Relaxed crystal structures

LaMgAl (P-62m), relaxed in r2SCAN:
{"group": "P-62m", "cell": {"a": 7.674, "c": 4.741}, "sites": [["La", "3g", 0.5708, 0, 0.5], ["Mg", "3f", 0.2392, 0, 0], ["Al", "2c", "1/3", "2/3", 0], ["Al", "1b", 0, 0, 0.5]]}

Ca2LaAl3 (Cmcm), relaxed in PBE:
{"group": "Cmcm", "cell": {"a": 12.545, "b": 12.053, "c": 4.505}, "sites": [["La", "4c", 0, 0.1518, 0.25], ["Ca", "8g", 0.3324, 0.1458, 0.25], ["Al", "4c", 0, 0.4352, 0.25], ["Al", "8g", 0.3416, 0.4365, 0.25]]}

CaLa2MgAl2 (Cmmm), relaxed in PBE:
{"group": "Cmmm", "cell": {"a": 5.38, "b": 16.637, "c": 3.776}, "sites": [["Ca", "2a", 0, 0, 0], ["La", "4i", 0, 0.326, 0], ["Mg", "2c", 0.5, 0, 0.5], ["Al", "4j", 0, 0.1546, 0.5]]}

CaLa2MgAl2 (Cmmm), relaxed in r2SCAN:
{"group": "Cmmm", "cell": {"a": 5.381, "b": 16.683, "c": 3.792}, "sites": [["Ca", "2a", 0, 0, 0], ["La", "4i", 0, 0.3254, 0], ["Mg", "2c", 0.5, 0, 0.5], ["Al", "4j", 0, 0.153, 0.5]]}

CaLa2MgAl2 (C2/m), relaxed in r2SCAN:
{"group": "C2/m", "cell": {"a": 11.034, "b": 7.291, "c": 9.158, "beta": 114.28}, "sites": [["Ca", "4i", 0.2565, 0, 0.9699], ["La", "4i", 0.0638, 0, 0.3765], ["La", "4i", 0.412, 0, 0.6648], ["Mg", "4g", 0, 0.2175, 0], ["Al", "8j", 0.1929, 0.3082, 0.6933]]}

CaLa2MgAl2 (Amm2), relaxed in r2SCAN:
{"group": "Amm2", "cell": {"a": 4.311, "b": 4.612, "c": 18.59}, "sites": [["La", "2a", 0, 0, 0], ["La", "2b", 0.5, 0, 0.1774], ["Al", "2b", 0.5, 0, 0.5483], ["Al", "2a", 0, 0, 0.6286], ["Mg", "2a", 0, 0, 0.7851], ["Ca", "2b", 0.5, 0, 0.3756]]}

TiCuAl (Cmcm), relaxed in r2SCAN:
{"group": "Cmcm", "cell": {"a": 4.961, "b": 8.6, "c": 8.124}, "sites": [["Ti", "8f", 0, 0.3331, 0.0652], ["Al", "4a", 0, 0, 0], ["Al", "4c", 0, 0.8154, 0.25], ["Cu", "8g", 0.2541, 0.0764, 0.25]]}

CaLa2MgAl2 (P-3m1), relaxed in PBE:
{"group": "P-3m1", "cell": {"a": 5.414, "c": 6.679}, "sites": [["Ca", "1a", 0, 0, 0], ["Mg", "1b", 0, 0, 0.5], ["La", "2d", "1/3", "2/3", 0.2774], ["Al", "2d", "1/3", "2/3", 0.779]]}
